Relaxed structures from a DFT study of these cases:
- an S vacancy with added 2 F near the interface of amorphous SiO2 on monolayer MoS2
- an S vacancy near the interface of amorphous SiO2 on monolayer MoS2

They can include metastable forms and reference structures, such as a clean host or a free molecule. Learned potentials proposed many of the starting structures, and made any amorphous part.

A periodic cell (H8Mo16O86S31Si41), relaxed in r2SCAN+rVV10:
182
Lattice="12.6898 0 0 0 10.9897 0 0 0 22.2049" pbc="T T T"
S 2.362 2.748 1.428
S 0.761 0.017 1.491
S 3.959 0.017 1.484
S 5.533 2.723 1.482
S 8.713 2.731 1.526
S 11.889 2.723 1.481
S 0.802 5.5 1.481
S 3.929 5.492 1.482
S 7.126 5.487 1.52
S 10.302 5.493 1.521
S 2.375 8.242 1.548
S 5.535 8.244 1.528
S 11.88 8.24 1.535
S 8.715 8.25 1.538
S 7.121 10.984 1.534
S 10.294 10.978 1.534
Mo 0.828 1.861 3.002
Mo 3.904 1.862 2.997
Mo 2.365 4.521 3.001
Mo 5.507 4.558 3.043
Mo 11.914 4.565 3.039
Mo 7.112 1.827 3.08
Mo 10.31 1.824 3.079
Mo 8.717 4.564 3.075
Mo 0.785 7.315 3.079
Mo 3.948 7.308 3.076
Mo 7.125 7.32 3.077
Mo 10.302 7.321 3.087
Mo 2.364 10.115 3.054
Mo 5.522 10.088 3.08
Mo 8.704 10.069 3.095
Mo 11.892 10.08 3.085
S 7.106 0.004 4.647
S 0.82 0.08 4.607
S 3.9 0.09 4.596
S 5.451 2.748 4.599
S 8.714 2.74 4.639
S 11.972 2.757 4.581
S 0.82 5.419 4.602
S 3.909 5.414 4.598
S 7.104 5.47 4.613
S 10.32 5.47 4.616
S 5.529 8.231 4.621
S 8.706 8.226 4.646
S 11.898 8.235 4.646
S 2.369 8.263 4.622
S 10.296 10.984 4.633
H 4.858 8.89 6.775
O 11.211 1.363 7.109
H 11.821 6.702 7.23
O 4.635 9.664 7.305
H 10.791 0.576 7.472
O 11 3.966 7.669
H 10.265 8.388 7.716
O 11.046 6.647 7.8
O 9.726 9.195 7.765
O 0.667 2.752 7.934
Si 11.727 2.57 8.044
O 7.216 9.877 8.012
Si 5.672 10.12 8.452
Si 10.848 5.259 8.644
Si 8.441 9.103 8.744
O 5.335 0.677 8.769
O 3.125 2.142 8.888
O 8.061 7.573 9.097
Si 1.57 2.336 9.228
O 9.348 5.301 9.238
O 5.518 3.173 9.448
Si 4.589 1.866 9.545
O 6.632 5.444 9.49
O 11.403 2.241 9.619
O 0.935 0.917 9.772
O 11.999 5.119 9.77
Si 8.061 6.13 9.791
O 5.505 9.252 9.804
O 8.734 9.832 10.155
Si 5.55 4.548 10.288
O 4.071 5.184 10.261
O 1.327 3.462 10.39
O 1.645 6.059 10.448
O 11.2 10.749 10.421
Si 12.15 1.068 10.459
Si 0.586 4.867 10.721
O 3.636 7.692 10.739
Si 4.527 8.973 11.041
O 9.127 1.246 11.144
O 4.433 1.615 11.139
Si 3.129 6.216 11.057
Si 9.705 10.71 11.065
O 3.501 10.204 11.263
O 8.14 6.097 11.411
O 5.878 4.393 11.877
O 12.439 1.476 12.003
O 10.581 6.002 12.002
Si 3.765 0.548 12.147
O 9.164 3.682 12.186
O 0.189 4.99 12.306
O 6.994 2.164 12.411
Si 8.618 2.166 12.38
Si 9.167 5.306 12.367
O 5.466 8.783 12.354
O 0.767 10.088 12.514
O 9.748 10.112 12.577
O 2.372 1.169 12.672
O 3.121 5.963 12.669
O 12.563 7.616 12.754
Si 0.848 0.682 12.889
Si 11.905 6.148 12.916
Si 6.069 3.321 13.065
O 4.774 0.105 13.342
Si 0.717 8.786 13.468
Si 5.792 9.843 13.543
O 7.311 10.363 13.517
O 9.074 1.363 13.734
O 4.669 2.805 13.711
O 2.237 8.244 13.705
Si 8.861 10.73 13.801
O 8.885 5.613 13.919
Si 2.787 6.75 14.043
O 6.888 3.925 14.338
O 0.453 0.892 14.432
O 11.42 6.027 14.462
O 1.602 6.034 14.916
O 4.152 6.84 14.926
O 0.071 9.292 14.883
O 5.561 9.103 14.95
Si 9.913 6.068 15.076
Si 4.071 2.87 15.223
O 2.828 3.868 15.23
O 9.347 10.117 15.196
O 9.322 7.5 15.537
Si 0.28 10.749 15.577
O 3.57 1.421 15.729
Si 4.831 7.98 15.849
Si 6.778 3.691 15.939
Si 1.808 4.842 16.002
O 5.204 3.441 16.242
O 9.932 5.024 16.308
Si 9.242 8.928 16.28
O 7.615 2.372 16.405
O 11.756 0.235 16.487
O 0.512 3.962 16.471
O 1.635 10.728 16.453
O 3.678 8.718 16.714
O 7.376 4.934 16.801
O 5.934 7.412 16.913
Si 2.68 0.862 16.957
O 7.859 9.159 17.118
O 10.523 8.944 17.247
O 2.446 5.461 17.364
Si 8.855 4.934 17.514
O 9.608 1.127 17.599
O 1.896 2.071 17.685
Si 8.37 2.121 17.832
Si 0.615 3.065 17.848
Si 11.168 0.847 17.854
O 3.648 0.106 18.004
Si 6.673 8.423 17.969
Si 3.858 9.492 18.13
O 11.978 2.214 18.192
O 8.967 3.55 18.341
O 9.163 6.178 18.469
O 5.445 9.346 18.547
O 12.672 8.518 18.699
Si 11.159 9.104 18.722
H 6.78 0.831 18.779
O 7.347 1.585 18.961
O 0.971 4.093 19.048
Si 2.108 5.267 18.957
O 11.276 10.707 19.024
O 2.721 8.901 19.111
O 7.408 7.833 19.282
H 3.938 4.113 19.534
O 1.54 6.621 19.597
Si 1.315 8.219 19.59
Si 8.89 7.248 19.652
O 10.111 8.329 19.703
O 3.445 4.896 19.788
O 0.928 8.796 21.044
O 8.856 6.57 21.11
H 8.073 6.086 21.388
H 1.583 8.716 21.75

A periodic cell (H8Mo16O86S31Si41, charge +1, net moment 1 μB), relaxed in r2SCAN+rVV10:
182
Lattice="12.6898 0 0 0 10.9897 0 0 0 22.2049" pbc="T T T"
S 2.499 2.731 1.494
S 5.667 2.703 1.511
S 8.843 2.71 1.547
S 12.021 2.701 1.5
S 0.938 5.489 1.5
S 4.064 5.482 1.51
S 7.249 5.462 1.545
S 10.434 5.471 1.534
S 8.845 8.228 1.55
S 0.898 10.987 1.513
S 4.098 10.987 1.515
S 10.427 10.956 1.55
S 2.511 8.231 1.574
S 5.667 8.229 1.551
S 12.015 8.221 1.553
S 7.252 10.964 1.558
Mo 0.938 1.831 3.038
Mo 4.06 1.83 3.043
Mo 2.496 4.533 3.037
Mo 7.251 1.81 3.108
Mo 10.44 1.805 3.099
Mo 5.638 4.538 3.073
Mo 8.848 4.545 3.092
Mo 12.047 4.546 3.058
Mo 0.914 7.301 3.102
Mo 4.088 7.299 3.107
Mo 7.257 7.301 3.093
Mo 10.431 7.299 3.099
Mo 8.836 10.046 3.112
Mo 2.499 10.099 3.087
Mo 5.658 10.062 3.113
Mo 12.025 10.055 3.104
S 0.94 0.052 4.631
S 4.048 0.059 4.628
S 5.602 2.727 4.628
S 12.089 2.737 4.6
S 0.944 5.412 4.622
S 4.046 5.413 4.625
S 7.241 5.453 4.638
S 10.45 5.453 4.634
S 2.5 8.246 4.648
S 10.429 10.961 4.643
S 8.853 2.726 4.655
S 5.675 8.213 4.652
S 8.838 8.201 4.658
S 12.019 8.213 4.657
S 7.249 10.971 4.666
O 11.136 1.432 7.093
H 4.514 8.618 7.208
O 4.538 9.57 7.335
H 10.74 0.646 7.484
O 10.96 4.023 7.662
H 11.989 6.946 7.747
H 10.172 8.358 7.693
O 9.624 9.162 7.697
O 0.616 2.789 7.921
O 11.062 6.71 7.859
Si 11.675 2.623 8.048
O 7.132 9.87 7.97
Si 5.598 10.115 8.443
O 5.249 0.685 8.65
Si 10.809 5.299 8.665
Si 8.361 9.105 8.713
O 3.069 2.164 8.853
O 7.972 7.583 9.094
Si 1.52 2.357 9.217
O 9.291 5.332 9.199
O 5.48 3.154 9.423
Si 4.535 1.856 9.496
O 6.579 5.435 9.476
O 11.352 2.272 9.611
O 0.877 0.936 9.74
O 11.964 5.135 9.779
Si 8 6.136 9.786
O 5.476 9.307 9.83
O 8.685 9.861 10.098
O 4.016 5.143 10.242
Si 5.504 4.526 10.274
Si 12.097 1.086 10.444
O 1.283 3.473 10.386
O 1.611 6.07 10.437
O 11.144 10.77 10.383
Si 0.553 4.88 10.732
O 3.652 7.661 10.671
Si 3.104 6.206 11.037
Si 4.487 8.961 11.048
Si 9.649 10.723 11.033
O 9.074 1.257 11.121
O 4.39 1.553 11.077
O 3.424 10.158 11.274
O 8.096 6.093 11.4
O 5.836 4.38 11.858
O 12.391 1.485 11.986
O 10.538 5.991 11.998
Si 3.71 0.524 12.12
O 9.112 3.681 12.179
O 0.156 5.003 12.311
O 6.945 2.156 12.408
Si 8.569 2.163 12.37
Si 9.119 5.304 12.366
O 5.415 8.764 12.364
O 0.706 10.095 12.496
O 9.688 10.105 12.536
O 2.325 1.17 12.632
O 3.098 5.981 12.649
O 12.504 7.624 12.747
Si 0.801 0.687 12.872
Si 11.857 6.153 12.919
Si 6.024 3.317 13.058
O 4.729 0.104 13.312
Si 0.665 8.794 13.454
Si 5.744 9.843 13.539
O 7.265 10.353 13.507
O 9.035 1.351 13.714
O 4.619 2.803 13.691
O 2.189 8.253 13.676
Si 8.818 10.718 13.778
O 8.838 5.616 13.915
Si 2.745 6.764 14.024
O 6.839 3.93 14.328
O 0.42 0.9 14.418
O 11.372 6.026 14.463
O 1.556 6.042 14.885
O 4.103 6.856 14.916
O 0.03 9.302 14.872
O 5.501 9.127 14.955
Si 9.865 6.063 15.077
Si 4.018 2.874 15.203
O 2.776 3.873 15.204
O 9.319 10.101 15.167
O 9.277 7.492 15.548
Si 0.237 10.759 15.564
O 3.519 1.426 15.712
Si 4.78 7.991 15.846
Si 6.723 3.699 15.93
Si 1.758 4.85 15.972
O 5.148 3.45 16.226
O 9.88 5.017 16.309
Si 9.207 8.93 16.27
O 7.557 2.377 16.396
O 0.464 3.974 16.449
O 11.709 0.248 16.469
O 1.585 10.737 16.45
O 3.625 8.719 16.72
O 7.322 4.939 16.797
Si 2.631 0.873 16.945
O 5.89 7.427 16.904
O 7.825 9.173 17.108
O 10.488 8.949 17.242
O 2.398 5.477 17.333
Si 8.8 4.931 17.51
O 9.56 1.139 17.581
O 1.849 2.086 17.671
Si 11.121 0.863 17.833
Si 8.314 2.121 17.819
Si 0.567 3.08 17.826
O 3.602 0.121 17.994
Si 6.633 8.441 17.954
Si 3.818 9.509 18.123
O 11.931 2.229 18.177
O 8.901 3.55 18.344
O 9.114 6.169 18.478
O 5.407 9.366 18.537
H 6.702 0.84 18.731
O 12.623 8.532 18.746
Si 11.111 9.123 18.719
O 7.296 1.565 18.946
Si 2.067 5.279 18.923
O 0.924 4.113 19.026
O 11.229 10.727 19.012
O 2.688 8.924 19.123
O 7.365 7.846 19.271
H 3.967 4.203 19.38
O 1.507 6.629 19.585
Si 8.846 7.263 19.637
Si 1.288 8.227 19.593
O 3.411 4.898 19.743
O 10.059 8.351 19.703
O 8.808 6.595 21.111
O 0.958 8.78 21.083
H 8.104 5.961 21.278
H 1.721 8.874 21.662

A periodic cell (H8Mo16O86S31Si41, charge +2), relaxed in r2SCAN+rVV10:
182
Lattice="12.6898 0 0 0 10.9897 0 0 0 22.2049" pbc="T T T"
S 2.517 2.72 1.447
S 5.68 2.692 1.496
S 8.856 2.701 1.541
S 12.039 2.692 1.482
S 0.956 5.475 1.476
S 4.078 5.47 1.487
S 7.264 5.455 1.533
S 10.447 5.462 1.522
S 2.525 8.216 1.533
S 5.68 8.222 1.536
S 8.859 8.219 1.539
S 12.034 8.212 1.54
S 10.441 10.949 1.539
S 0.919 10.979 1.493
S 4.114 10.978 1.49
S 7.269 10.957 1.548
Mo 0.968 1.83 3.011
Mo 4.06 1.824 3.019
Mo 2.511 4.507 3.008
Mo 12.061 4.536 3.038
Mo 7.264 1.801 3.095
Mo 10.458 1.797 3.083
Mo 5.651 4.529 3.052
Mo 8.861 4.541 3.077
Mo 0.936 7.292 3.073
Mo 4.096 7.292 3.081
Mo 7.27 7.292 3.076
Mo 10.442 7.288 3.08
Mo 8.85 10.04 3.1
Mo 12.043 10.047 3.083
Mo 2.516 10.075 3.054
Mo 5.668 10.053 3.094
S 0.968 0.044 4.594
S 4.052 0.049 4.595
S 5.602 2.719 4.6
S 8.87 2.719 4.632
S 12.119 2.728 4.572
S 0.966 5.393 4.588
S 4.055 5.4 4.593
S 7.251 5.444 4.619
S 10.467 5.445 4.616
S 2.515 8.233 4.62
S 5.681 8.207 4.625
S 8.852 8.191 4.636
S 12.041 8.201 4.625
S 7.26 10.962 4.644
S 10.453 10.955 4.62
O 11.129 1.475 7.059
O 4.533 9.57 7.284
H 4.28 8.649 7.394
H 10.742 0.693 7.47
O 9.575 9.119 7.638
O 10.967 4.052 7.655
H 10.146 8.331 7.689
O 0.62 2.8 7.913
O 11.108 6.732 7.903
O 7.108 9.866 7.942
Si 11.679 2.649 8.045
H 12.007 7.052 8.037
Si 5.576 10.115 8.423
O 5.246 0.689 8.636
Si 10.811 5.311 8.687
Si 8.335 9.096 8.692
O 3.067 2.162 8.849
O 7.948 7.582 9.095
Si 1.518 2.355 9.216
O 9.283 5.341 9.187
O 5.477 3.152 9.432
Si 4.533 1.855 9.5
O 6.574 5.428 9.492
O 11.345 2.269 9.593
O 0.865 0.931 9.715
O 11.957 5.121 9.801
Si 7.991 6.136 9.797
O 5.424 9.278 9.783
O 8.682 9.872 10.055
Si 5.503 4.519 10.298
O 4.013 5.134 10.266
Si 12.09 1.08 10.432
O 1.274 3.459 10.391
O 1.606 6.054 10.446
O 11.131 10.771 10.358
O 3.634 7.65 10.688
Si 0.55 4.866 10.753
Si 4.473 8.954 11.042
Si 9.636 10.725 11.013
O 9.059 1.258 11.108
O 4.388 1.542 11.076
Si 3.095 6.193 11.06
O 3.417 10.154 11.269
O 8.105 6.096 11.407
O 5.84 4.373 11.88
O 12.387 1.472 11.973
O 10.542 5.984 12.011
Si 3.703 0.517 12.122
O 9.105 3.678 12.175
O 0.157 4.99 12.33
O 5.432 8.778 12.335
O 6.941 2.149 12.425
Si 8.565 2.159 12.369
Si 9.122 5.299 12.376
O 0.704 10.085 12.502
O 9.672 10.094 12.508
O 2.317 1.168 12.623
O 3.081 5.969 12.669
O 12.51 7.614 12.764
Si 0.795 0.68 12.869
Si 11.859 6.145 12.936
Si 6.026 3.311 13.084
O 4.721 0.099 13.314
Si 0.667 8.789 13.469
Si 5.747 9.843 13.529
O 7.265 10.36 13.506
O 9.049 1.342 13.703
O 4.615 2.813 13.722
O 2.191 8.248 13.695
Si 8.822 10.711 13.765
O 8.84 5.606 13.926
Si 2.741 6.758 14.046
O 0.417 0.901 14.415
O 6.851 3.912 14.353
O 11.375 6.018 14.479
O 1.556 6.045 14.921
O 4.107 6.843 14.927
O 5.507 9.11 14.937
O 0.032 9.306 14.885
Si 9.867 6.052 15.089
O 9.333 10.087 15.148
Si 4.031 2.877 15.242
O 2.816 3.908 15.291
O 9.278 7.478 15.567
Si 0.233 10.769 15.568
O 3.504 1.432 15.731
Si 4.791 7.985 15.841
Si 6.749 3.673 15.954
Si 1.765 4.873 16.027
O 5.181 3.407 16.266
O 9.891 5.005 16.322
Si 9.212 8.928 16.263
O 7.602 2.36 16.417
O 11.701 0.263 16.47
O 0.481 3.976 16.497
O 1.57 10.753 16.474
O 3.638 8.72 16.714
O 7.336 4.917 16.826
O 5.904 7.428 16.903
Si 2.628 0.876 16.97
O 7.832 9.184 17.103
O 10.495 8.952 17.24
O 2.361 5.532 17.399
Si 8.818 4.914 17.528
O 9.572 1.107 17.66
O 1.865 2.087 17.723
Si 11.143 0.852 17.857
Si 8.334 2.109 17.852
Si 0.58 3.079 17.868
Si 6.644 8.446 17.949
O 3.599 0.11 18.012
Si 3.824 9.499 18.121
O 11.948 2.218 18.216
O 8.93 3.538 18.372
O 9.133 6.149 18.503
O 5.41 9.355 18.546
H 6.667 0.884 18.732
O 12.65 8.495 18.731
Si 11.141 9.101 18.703
O 7.292 1.575 18.972
Si 2.057 5.285 18.985
O 11.299 10.7 19.024
O 0.92 4.111 19.079
O 2.683 8.905 19.113
H 4.001 4.258 19.338
O 7.392 7.857 19.265
Si 8.867 7.267 19.631
Si 1.302 8.207 19.615
O 1.507 6.614 19.718
O 10.09 8.344 19.708
O 3.416 4.882 19.777
O 8.809 6.604 21.12
O 1.01 8.756 21.134
H 8.197 5.866 21.192
H 0.849 9.703 21.18

A periodic cell (H8Mo16O86S31Si41, charge +3, net moment 1 μB), relaxed in r2SCAN+rVV10:
182
Lattice="12.6898 0 0 0 10.9897 0 0 0 22.2049" pbc="T T T"
S 0.808 0.1 1.443
S 4.029 0.099 1.44
S 11.927 2.807 1.439
S 0.855 5.613 1.433
S 3.986 5.608 1.445
S 7.175 0.081 1.504
S 10.339 0.075 1.495
S 2.419 2.845 1.482
S 5.6 2.808 1.451
S 8.76 2.815 1.495
S 7.167 5.566 1.494
S 10.351 5.574 1.485
S 2.431 8.343 1.49
S 5.588 8.337 1.486
S 8.761 8.327 1.494
S 11.931 8.331 1.488
Mo 0.828 1.928 2.969
Mo 4.004 1.922 2.972
Mo 10.353 1.91 3.044
Mo 5.548 4.646 3.01
Mo 2.413 4.68 2.969
Mo 8.764 4.651 3.039
Mo 11.97 4.652 2.995
Mo 0.835 7.426 3.03
Mo 4.007 7.425 3.044
Mo 7.171 7.406 3.034
Mo 10.346 7.404 3.038
Mo 2.417 10.205 3.001
Mo 5.577 10.165 3.048
Mo 11.939 10.16 3.039
Mo 7.173 1.912 3.053
Mo 8.755 10.149 3.055
S 3.972 0.156 4.549
S 12.002 2.839 4.537
S 7.165 0.081 4.603
S 10.35 0.077 4.58
S 0.855 0.153 4.554
S 5.523 2.829 4.562
S 8.771 2.829 4.598
S 0.865 5.543 4.55
S 3.961 5.541 4.557
S 7.149 5.557 4.574
S 10.377 5.555 4.573
S 5.59 8.329 4.588
S 8.756 8.305 4.591
S 11.94 8.323 4.587
S 2.418 8.372 4.574
O 11.239 1.453 7.006
O 4.62 9.722 7.136
H 3.685 9.825 7.339
H 10.81 0.688 7.408
O 9.591 9.046 7.595
O 11.049 4.019 7.65
H 10.185 8.28 7.69
O 0.704 2.75 7.932
O 7.111 9.765 7.896
Si 11.76 2.612 8.036
O 11.204 6.691 7.978
H 12.076 7.034 8.206
Si 5.603 10.076 8.404
Si 10.879 5.252 8.72
Si 8.356 9.036 8.662
O 5.361 0.627 8.829
O 3.126 2.038 8.894
O 8.018 7.528 9.113
Si 1.575 2.27 9.245
O 9.343 5.279 9.196
O 5.485 3.15 9.453
O 6.645 5.378 9.513
Si 4.592 1.825 9.591
O 11.388 2.192 9.562
O 5.325 9.098 9.643
O 0.896 0.842 9.701
O 11.996 5.002 9.847
Si 8.06 6.083 9.814
O 8.679 9.872 9.996
Si 5.549 4.512 10.325
O 4.093 5.193 10.3
O 11.142 10.705 10.334
Si 12.119 1 10.413
O 1.328 3.357 10.432
O 1.632 5.956 10.472
Si 0.594 4.762 10.798
O 3.513 7.679 10.819
Si 4.465 8.938 10.998
Si 9.643 10.683 10.981
O 9.085 1.222 11.101
Si 3.101 6.168 11.112
O 4.432 1.616 11.184
O 3.501 10.219 11.196
O 8.173 6.051 11.424
O 5.885 4.329 11.908
O 12.41 1.383 11.957
O 10.606 5.932 12.039
Si 3.742 0.518 12.155
O 9.161 3.63 12.185
O 5.496 8.798 12.241
Si 8.615 2.118 12.373
O 0.201 4.896 12.374
Si 9.184 5.25 12.396
O 6.989 2.116 12.47
O 0.764 10.012 12.518
O 9.671 10.033 12.469
O 2.335 1.125 12.649
O 3.087 5.886 12.713
O 12.588 7.534 12.794
Si 0.818 0.612 12.873
Si 11.922 6.073 12.972
Si 6.058 3.278 13.12
O 4.732 0.042 13.347
Si 0.725 8.724 13.499
Si 5.778 9.793 13.5
O 7.289 10.334 13.508
O 9.098 1.279 13.696
O 2.247 8.189 13.746
Si 8.853 10.646 13.747
O 4.655 2.777 13.772
O 8.896 5.538 13.949
Si 2.771 6.687 14.088
O 0.418 0.843 14.412
O 6.89 3.876 14.389
O 11.425 5.956 14.512
O 5.558 8.993 14.871
O 0.069 9.25 14.903
O 1.583 5.992 14.975
O 4.143 6.748 14.96
Si 9.917 5.987 15.116
O 9.382 10.01 15.118
Si 4.074 2.836 15.294
O 2.864 3.87 15.364
O 9.316 7.409 15.595
Si 0.262 10.718 15.576
O 3.55 1.391 15.781
Si 4.84 7.916 15.828
Si 6.797 3.629 15.989
Si 1.797 4.83 16.086
O 5.233 3.359 16.314
Si 9.245 8.874 16.255
O 7.648 2.306 16.438
O 9.939 4.943 16.352
O 11.735 0.211 16.489
O 0.517 3.923 16.548
O 1.602 10.716 16.476
O 3.702 8.694 16.686
O 7.389 4.864 16.868
O 5.952 7.376 16.899
Si 2.658 0.825 17.004
O 7.862 9.15 17.083
O 10.518 8.91 17.246
O 2.378 5.494 17.465
Si 8.873 4.849 17.562
O 9.609 1.033 17.691
O 1.897 2.029 17.772
Si 11.185 0.792 17.88
Si 8.378 2.045 17.875
Si 0.612 3.022 17.915
Si 6.688 8.401 17.938
O 3.615 0.042 18.047
Si 3.867 9.433 18.114
O 11.978 2.159 18.254
O 8.979 3.468 18.401
O 5.452 9.299 18.547
O 9.195 6.072 18.552
H 6.705 0.818 18.741
O 0.001 8.424 18.704
Si 11.183 9.039 18.699
O 7.323 1.514 18.986
Si 2.07 5.234 19.048
O 11.355 10.633 19.042
O 0.943 4.051 19.134
O 2.734 8.793 19.091
O 7.451 7.816 19.248
H 4.024 4.229 19.398
Si 8.913 7.222 19.64
Si 1.333 8.152 19.606
O 10.145 8.287 19.722
O 3.426 4.831 19.85
O 1.515 6.561 19.791
H 0.687 9.693 21.043
O 8.82 6.582 21.144
O 1.017 8.79 21.093
H 8.245 5.811 21.177

A periodic cell (H8Mo16O86S31Si41, charge -2), relaxed in r2SCAN+rVV10:
182
Lattice="12.6898 0 0 0 10.9897 0 0 0 22.2049" pbc="T T T"
S 4.186 10.714 1.426
S 5.713 2.447 1.501
S 2.571 2.503 1.473
S 8.913 2.489 1.506
S 12.078 2.519 1.503
S 4.16 5.21 1.506
S 7.324 5.197 1.52
S 10.508 5.248 1.529
S 1.007 5.264 1.525
S 5.777 7.924 1.451
S 2.591 8.034 1.521
S 8.939 7.979 1.544
S 12.111 8 1.549
S 0.984 10.739 1.495
S 7.376 10.723 1.461
S 10.528 10.73 1.528
Mo 5.768 9.772 2.924
Mo 4.046 1.488 3.007
Mo 7.325 1.536 3.043
Mo 0.985 1.591 3.044
Mo 4.199 7.063 3.038
Mo 2.61 9.97 3.032
Mo 10.502 1.587 3.064
Mo 2.579 4.307 3.073
Mo 5.731 4.281 3.063
Mo 8.914 4.311 3.077
Mo 12.102 4.343 3.072
Mo 7.332 7.04 3.059
Mo 1.016 7.095 3.082
Mo 10.523 7.073 3.09
Mo 8.924 9.821 3.067
Mo 12.12 9.836 3.094
S 2.572 2.417 4.633
S 5.665 2.372 4.574
S 8.891 2.472 4.616
S 12.099 2.509 4.605
S 1.013 5.25 4.638
S 4.168 5.234 4.613
S 7.311 5.208 4.632
S 10.506 5.237 4.628
S 5.732 8.03 4.584
S 8.906 7.98 4.619
S 2.655 8.1 4.577
S 7.246 10.702 4.58
S 10.509 10.748 4.63
S 1.065 10.797 4.649
S 12.124 7.995 4.651
H 4.953 10.174 5.988
H 10.968 1.08 6.524
H 11.436 6.695 6.896
O 4.576 10.167 6.878
O 10.935 1.354 7.448
H 10.013 8.322 7.622
O 10.862 4.055 7.726
O 10.909 6.733 7.706
O 9.477 9.131 7.674
O 0.535 2.812 7.915
O 7.009 9.939 8.035
Si 11.591 2.659 8.091
Si 5.436 10.243 8.222
Si 10.749 5.399 8.621
Si 8.258 9.171 8.708
O 5.234 0.709 8.919
O 3.035 2.235 8.875
Si 1.474 2.44 9.191
O 7.823 7.691 9.211
O 9.281 5.485 9.303
O 4.859 9.15 9.284
O 5.418 3.234 9.509
Si 4.469 1.941 9.584
O 6.563 5.463 9.555
O 11.37 2.422 9.713
O 11.942 5.331 9.723
O 0.873 1.033 9.797
Si 7.947 6.236 9.846
O 8.652 9.961 10.068
O 1.26 3.611 10.32
Si 5.471 4.596 10.36
O 4.008 5.269 10.351
O 11.131 10.868 10.397
Si 12.083 1.18 10.471
O 1.6 6.199 10.488
Si 0.514 5.007 10.665
Si 4.418 9.098 10.818
Si 9.621 10.813 10.987
O 9.03 1.342 11.12
O 3.64 7.74 11.098
O 4.269 1.74 11.187
Si 3.056 6.264 11.178
O 3.395 10.301 11.188
O 8.013 6.193 11.472
O 5.708 9.206 11.82
O 12.378 1.512 12.036
O 5.799 4.424 11.955
O 10.465 6.062 12.006
Si 3.665 0.593 12.143
O 9.047 3.76 12.194
O 0.089 5.059 12.252
Si 8.543 2.231 12.38
Si 9.05 5.38 12.389
O 6.919 2.194 12.468
O 9.67 10.182 12.494
O 0.702 10.101 12.565
O 2.292 1.172 12.755
O 2.933 5.881 12.761
O 12.435 7.667 12.779
Si 0.76 0.699 12.927
Si 11.802 6.185 12.896
Si 5.999 3.346 13.139
O 4.705 0.105 13.297
Si 5.819 9.905 13.286
Si 0.616 8.8 13.518
O 7.289 10.48 13.563
O 9.073 1.432 13.713
O 4.606 2.826 13.798
O 2.105 8.197 13.783
Si 8.86 10.797 13.764
O 8.791 5.675 13.947
Si 2.646 6.701 14.128
O 6.838 3.932 14.411
O 11.351 6.008 14.445
O 5.529 8.832 14.447
O 0.334 0.915 14.462
O 12.653 9.321 14.926
O 4.032 6.768 14.971
O 1.49 6.014 15.056
Si 9.858 6.086 15.086
O 9.414 10.147 15.12
Si 4.016 2.888 15.315
O 2.753 3.864 15.334
O 9.337 7.537 15.56
Si 4.849 7.995 15.639
Si 0.208 10.777 15.614
O 3.536 1.436 15.823
Si 6.727 3.701 16.017
Si 1.747 4.829 16.137
Si 9.244 8.997 16.245
O 5.152 3.479 16.313
O 9.879 5.015 16.291
O 3.815 8.941 16.448
O 1.593 10.729 16.433
O 7.549 2.369 16.477
O 11.732 0.293 16.566
O 0.448 3.961 16.609
O 5.974 7.488 16.704
O 7.35 4.935 16.873
Si 2.618 0.846 17.018
O 7.818 9.269 16.987
O 10.481 9.019 17.265
Si 8.851 4.922 17.541
O 2.409 5.429 17.494
O 9.554 1.1 17.668
O 1.795 2.018 17.754
Si 6.669 8.463 17.833
Si 11.12 0.861 17.94
Si 8.328 2.116 17.887
Si 0.558 3.048 17.975
Si 3.854 9.457 17.994
O 3.548 0.055 18.065
O 11.896 2.234 18.312
O 8.99 3.534 18.348
O 9.23 6.147 18.485
O 5.407 9.278 18.468
O 12.638 8.528 18.701
Si 11.129 9.119 18.747
O 2.704 8.661 18.799
O 7.239 1.552 18.93
Si 2.059 5.246 19.087
O 7.439 7.838 19.097
O 11.249 10.712 19.091
O 0.945 4.05 19.18
Si 1.319 8.197 19.535
Si 8.864 7.24 19.62
O 1.396 6.588 19.675
O 10.074 8.341 19.706
O 3.44 4.872 19.824
H 7.428 1.484 19.869
H 3.506 4.892 20.785
O 1.139 8.944 20.941
O 8.682 6.482 21.009
H 1.702 8.721 21.698
H 8.772 6.968 21.846
